Relaxed structures: R-3m NaN3(01-12) on Ibam Ba2ZnSb2(011)

6 cells of NaN3(01-12) on 2 of Ba2ZnSb2(011), with [2-1-10] along [100]; the film is strained by +1.4% and −4.0% in the plane and +3.0% along its normal. The learned potential PET-MAD placed the film on the substrate, for up to three pairs of terminations. DFT then relaxed up to 6 Å on each side of the interface, with the rest of the substrate held and the rest of the film rigid, and the same atoms of each slab alone.

The interface (32 Ba, 126 N, 42 Na, 32 Sb and 16 Zn atoms), relaxed in r2SCAN+rVV10:
248
Lattice="7.2047 0 0 0 15.7941 0 0 0 57.6" pbc="T T F"
Sb 5.689 2.037 6.527
Sb 2.087 9.934 6.527
Ba 2.033 1.738 6.707
Ba 5.635 9.636 6.707
Zn 6.7 4.195 7.424
Zn 3.098 12.092 7.424
Ba 2.128 6.86 8.095
Ba 5.73 14.757 8.095
Sb 5.758 6.5 8.255
Sb 2.156 14.397 8.255
Sb 1.433 3.697 9.514
Sb 5.036 11.594 9.514
Ba 4.929 3.244 9.886
Ba 1.327 11.141 9.886
Zn 7.175 5.801 10.485
Zn 3.573 13.698 10.485
Ba 1.455 0.457 11.198
Ba 5.057 8.354 11.198
Sb 5.082 0.078 11.365
Sb 1.48 7.976 11.365
Sb 5.725 5.166 12.746
Sb 2.123 13.063 12.746
Ba 2.139 4.831 12.911
Ba 5.741 12.728 12.911
Zn 0 7.339 13.619
Zn 3.602 15.236 13.619
Ba 5.741 1.951 14.327
Ba 2.139 9.848 14.327
Sb 2.123 1.616 14.492
Sb 5.725 9.513 14.492
Sb 1.48 6.703 15.873
Sb 5.082 14.6 15.873
Ba 5.066 6.368 16.038
Ba 1.464 14.265 16.038
Zn 3.602 0.98 16.746
Zn 0 8.877 16.746
Ba 1.464 3.488 17.454
Ba 5.066 11.385 17.454
Sb 5.082 3.153 17.618
Sb 1.48 11.05 17.618
Sb 2.123 0.343 19
Sb 5.725 8.24 19
Ba 5.741 0.008 19.165
Ba 2.139 7.905 19.165
Zn 3.602 2.517 19.872
Zn 0 10.414 19.872
Ba 5.741 5.025 20.58
Ba 2.139 12.922 20.58
Sb 2.123 4.69 20.745
Sb 5.725 12.587 20.745
Sb 5.082 1.881 22.126
Sb 1.48 9.778 22.126
Ba 1.464 1.545 22.291
Ba 5.066 9.442 22.291
Zn 3.602 4.054 22.999
Zn 0 11.951 22.999
Ba 1.464 6.563 23.707
Ba 5.066 14.46 23.707
Sb 5.082 6.227 23.872
Sb 1.48 14.124 23.872
Sb 2.116 3.448 25.243
Sb 5.722 11.358 25.241
Ba 5.76 3.103 25.413
Ba 2.166 11.012 25.403
Zn 3.612 5.572 26.165
Zn 0.021 13.49 26.165
Ba 5.838 8.173 26.64
Ba 2.226 0.276 26.707
Sb 2.136 7.726 27.014
Sb 5.791 15.639 27.056
Sb 5.056 4.955 28.399
Sb 1.468 12.822 28.405
Ba 1.459 4.721 28.733
Ba 5.1 12.616 28.678
Zn 4.021 7.243 29.072
Zn 0.555 15.098 29.253
Ba 5.154 1.77 29.832
Ba 1.537 9.621 29.769
Sb 5.084 9.389 29.958
Sb 1.52 1.533 30.054
N 5.412 13.687 31.539
N 1.46 5.432 31.587
N 5.273 14.784 31.944
N 5.147 0.091 32.337
N 5.17 3.116 32.306
N 2.008 13.752 32.303
N 1.521 8.459 32.401
N 1.552 4.664 32.484
Na 6.816 7.019 32.502
Na 3.476 7.032 32.59
N 5.164 4.215 32.713
Na 3.747 12.155 32.67
Na 0.066 12.354 32.672
N 1.696 9.544 32.816
Na 3.157 1.722 32.876
Na 7.189 1.695 32.866
N 1.795 14.725 32.913
N 5.158 5.311 33.128
N 1.877 10.65 33.163
N 5.15 8.517 33.347
N 5.392 9.654 33.343
N 5.63 10.809 33.309
N 1.645 3.911 33.378
N 1.569 15.718 33.506
N 0 7.212 35.138
N 3.638 12.641 35.108
N 0.087 12.714 35.098
N 3.525 2.001 35.216
N 6.981 2.012 35.213
N 3.28 7.242 35.198
Na 5.254 5.78 35.635
Na 5.255 0.407 35.747
Na 1.663 5.535 35.705
N 0.004 8.24 35.696
N 3.414 8.267 35.745
Na 1.797 11.006 35.658
Na 5.426 10.996 35.719
Na 1.653 0.443 35.773
N 3.526 3.013 35.803
N 7 3.021 35.805
N 3.55 13.614 35.752
N 7.161 13.665 35.765
N 0.004 9.28 36.252
N 3.562 9.304 36.286
N 3.522 4.032 36.386
N 7.025 4.037 36.394
N 3.466 14.596 36.395
N 7.022 14.627 36.428
N 1.697 1.328 37.888
N 5.3 1.328 37.888
N 1.697 6.593 37.888
N 5.3 6.593 37.888
N 1.697 11.857 37.888
N 5.3 11.857 37.888
N 1.709 2.16 38.704
N 5.311 2.16 38.704
Na 3.511 4.798 38.699
Na 7.114 4.798 38.699
N 1.709 7.424 38.704
N 5.311 7.424 38.704
Na 3.511 10.063 38.699
Na 7.114 10.063 38.699
N 1.709 12.689 38.704
N 5.311 12.689 38.704
Na 3.511 15.328 38.699
Na 7.114 15.328 38.699
N 1.719 2.993 39.518
N 5.321 2.993 39.518
N 1.719 8.257 39.518
N 5.321 8.257 39.518
N 1.719 13.522 39.518
N 5.321 13.522 39.518
N 3.499 0.223 40.827
N 7.101 0.223 40.827
N 3.499 5.488 40.827
N 7.101 5.488 40.827
N 3.499 10.753 40.827
N 7.101 10.753 40.827
N 3.51 1.055 41.643
N 7.113 1.055 41.643
Na 1.71 3.693 41.638
Na 5.312 3.693 41.638
N 3.51 6.32 41.643
N 7.113 6.32 41.643
Na 1.71 8.958 41.638
Na 5.312 8.958 41.638
N 3.51 11.584 41.643
N 7.113 11.584 41.643
Na 1.71 14.223 41.638
Na 5.312 14.223 41.638
N 3.52 1.888 42.457
N 7.122 1.888 42.457
N 3.52 7.152 42.457
N 7.122 7.152 42.457
N 3.52 12.417 42.457
N 7.122 12.417 42.457
N 1.697 4.383 43.766
N 5.3 4.383 43.766
N 1.697 9.648 43.766
N 5.3 9.648 43.766
N 1.697 14.913 43.766
N 5.3 14.913 43.766
Na 3.511 2.589 44.577
Na 7.114 2.589 44.577
N 1.709 5.215 44.582
N 5.311 5.215 44.582
Na 3.511 7.853 44.577
Na 7.114 7.853 44.577
N 1.709 10.479 44.582
N 5.311 10.479 44.582
Na 3.511 13.118 44.577
Na 7.114 13.118 44.577
N 1.709 15.744 44.582
N 5.311 15.744 44.582
N 1.719 0.783 45.396
N 5.321 0.783 45.396
N 1.719 6.048 45.396
N 5.321 6.048 45.396
N 1.719 11.312 45.396
N 5.321 11.312 45.396
N 3.504 3.332 46.891
N 7.106 3.332 46.891
N 3.504 8.596 46.891
N 7.106 8.596 46.891
N 3.504 13.861 46.891
N 7.106 13.861 46.891
N 3.512 4.333 47.502
N 7.114 4.333 47.502
N 3.512 9.598 47.502
N 7.114 9.598 47.502
N 3.512 14.863 47.502
N 7.114 14.863 47.502
Na 1.712 1.707 47.598
Na 5.314 1.707 47.598
Na 1.712 6.971 47.598
Na 5.314 6.971 47.598
Na 1.712 12.236 47.598
Na 5.314 12.236 47.598
N 3.519 0.064 48.114
N 7.121 0.064 48.114
N 3.519 5.329 48.114
N 7.121 5.329 48.114
N 3.519 10.594 48.114
N 7.121 10.594 48.114
N 1.712 2.377 49.982
N 5.314 2.377 49.982
N 1.712 7.642 49.982
N 5.314 7.642 49.982
N 1.712 12.906 49.982
N 5.314 12.906 49.982
Na 3.515 0.772 50.426
Na 7.117 0.772 50.426
Na 3.515 6.037 50.426
Na 7.117 6.037 50.426
Na 3.515 11.302 50.426
Na 7.117 11.302 50.426
N 1.715 3.455 50.462
N 5.317 3.455 50.462
N 1.715 8.72 50.462
N 5.317 8.72 50.462
N 1.715 13.985 50.462
N 5.317 13.985 50.462
N 1.716 4.516 50.943
N 5.318 4.516 50.943
N 1.716 9.781 50.943
N 5.318 9.781 50.943
N 1.716 15.046 50.943
N 5.318 15.046 50.943

The strained slab of R-3m NaN3(01-12) alone (126 N and 42 Na atoms), relaxed in r2SCAN+rVV10:
168
Lattice="7.2047 0 0 0 15.7941 0 0 0 32" pbc="T T F"
N 1.806 2.858 6.686
N 5.409 2.858 6.686
N 1.806 8.123 6.687
N 5.408 8.123 6.687
N 1.822 13.387 6.689
N 5.425 13.387 6.689
Na 0.003 1.339 7.222
Na 3.605 1.339 7.222
N 1.804 3.916 7.178
N 5.407 3.916 7.178
Na 0.004 6.603 7.223
Na 3.607 6.603 7.223
N 1.811 9.18 7.179
N 5.414 9.18 7.178
Na 0.018 11.867 7.224
Na 3.62 11.867 7.224
N 1.811 14.445 7.178
N 5.413 14.445 7.178
N 1.803 4.992 7.664
N 5.405 4.992 7.664
N 1.817 10.257 7.665
N 5.419 10.257 7.665
N 1.799 15.523 7.663
N 5.402 15.523 7.663
N 0.005 2.04 9.52
N 3.607 2.04 9.52
N 0.005 7.304 9.521
N 3.607 7.304 9.52
N 0.013 12.568 9.522
N 3.616 12.569 9.521
Na 1.805 0.396 10.061
Na 5.407 0.396 10.061
N 0.004 3.034 10.139
N 3.606 3.034 10.139
Na 1.806 5.661 10.061
Na 5.408 5.66 10.061
N 0.007 8.298 10.139
N 3.61 8.298 10.139
Na 1.813 10.925 10.062
Na 5.415 10.925 10.062
N 0.008 13.563 10.139
N 3.61 13.563 10.139
N 0.003 4.032 10.758
N 3.606 4.032 10.758
N 0.01 9.296 10.758
N 3.612 9.297 10.758
N 0.002 14.562 10.757
N 3.605 14.562 10.758
N 1.805 1.317 12.25
N 5.407 1.317 12.25
N 1.805 6.582 12.25
N 5.407 6.582 12.25
N 1.805 11.846 12.25
N 5.407 11.846 12.25
N 1.816 2.148 13.066
N 5.419 2.148 13.066
Na 0.016 4.787 13.061
Na 3.618 4.787 13.061
N 1.816 7.413 13.066
N 5.419 7.413 13.066
Na 0.016 10.052 13.061
Na 3.618 10.052 13.061
N 1.816 12.678 13.066
N 5.419 12.678 13.066
Na 0.016 15.316 13.061
Na 3.618 15.316 13.061
N 1.826 2.982 13.881
N 5.428 2.982 13.881
N 1.826 8.246 13.881
N 5.428 8.246 13.881
N 1.826 13.511 13.881
N 5.428 13.511 13.881
N 0.003 0.212 15.189
N 3.606 0.212 15.189
N 0.003 5.477 15.189
N 3.606 5.477 15.189
N 0.003 10.742 15.189
N 3.606 10.742 15.189
N 0.015 1.044 16.005
N 3.617 1.044 16.005
Na 1.817 3.682 16
Na 5.42 3.682 16
N 0.015 6.309 16.005
N 3.617 6.309 16.005
Na 1.817 8.947 16
Na 5.42 8.947 16
N 0.015 11.573 16.005
N 3.617 11.573 16.005
Na 1.817 14.212 16
Na 5.42 14.212 16
N 0.025 1.877 16.82
N 3.627 1.877 16.82
N 0.025 7.141 16.82
N 3.627 7.141 16.82
N 0.025 12.406 16.82
N 3.627 12.406 16.82
N 1.805 4.372 18.128
N 5.407 4.372 18.128
N 1.805 9.637 18.128
N 5.407 9.637 18.128
N 1.805 14.902 18.128
N 5.407 14.902 18.128
Na 0.016 2.578 18.939
Na 3.618 2.578 18.939
N 1.816 5.204 18.944
N 5.419 5.204 18.944
Na 0.016 7.842 18.939
Na 3.618 7.842 18.939
N 1.816 10.468 18.944
N 5.419 10.468 18.944
Na 0.016 13.107 18.939
Na 3.618 13.107 18.939
N 1.816 15.733 18.944
N 5.419 15.733 18.944
N 1.826 0.772 19.759
N 5.428 0.772 19.759
N 1.826 6.037 19.759
N 5.428 6.037 19.759
N 1.826 11.301 19.759
N 5.428 11.301 19.759
N 0.008 3.321 21.253
N 3.611 3.321 21.253
N 0.008 8.585 21.253
N 3.611 8.585 21.253
N 0.008 13.85 21.253
N 3.611 13.85 21.253
N 0.017 4.322 21.865
N 3.619 4.322 21.865
N 0.017 9.587 21.865
N 3.619 9.587 21.865
N 0.017 14.852 21.865
N 3.619 14.852 21.865
Na 1.819 1.696 21.96
Na 5.422 1.696 21.96
Na 1.819 6.96 21.96
Na 5.422 6.96 21.96
Na 1.819 12.225 21.96
Na 5.422 12.225 21.96
N 0.023 0.053 22.477
N 3.626 0.053 22.477
N 0.023 5.318 22.477
N 3.626 5.318 22.477
N 0.023 10.582 22.477
N 3.626 10.582 22.477
N 1.819 2.366 24.345
N 5.421 2.366 24.345
N 1.819 7.631 24.345
N 5.421 7.631 24.345
N 1.819 12.895 24.345
N 5.421 12.895 24.345
Na 0.02 0.761 24.788
Na 3.622 0.761 24.788
N 1.822 3.444 24.824
N 5.424 3.444 24.824
Na 0.02 6.026 24.788
Na 3.622 6.026 24.788
N 1.822 8.709 24.824
N 5.424 8.709 24.824
Na 0.02 11.291 24.788
Na 3.622 11.291 24.788
N 1.822 13.974 24.824
N 5.424 13.974 24.824
N 1.823 4.505 25.306
N 5.425 4.505 25.306
N 1.823 9.77 25.306
N 5.425 9.77 25.306
N 1.823 15.034 25.306
N 5.425 15.034 25.306
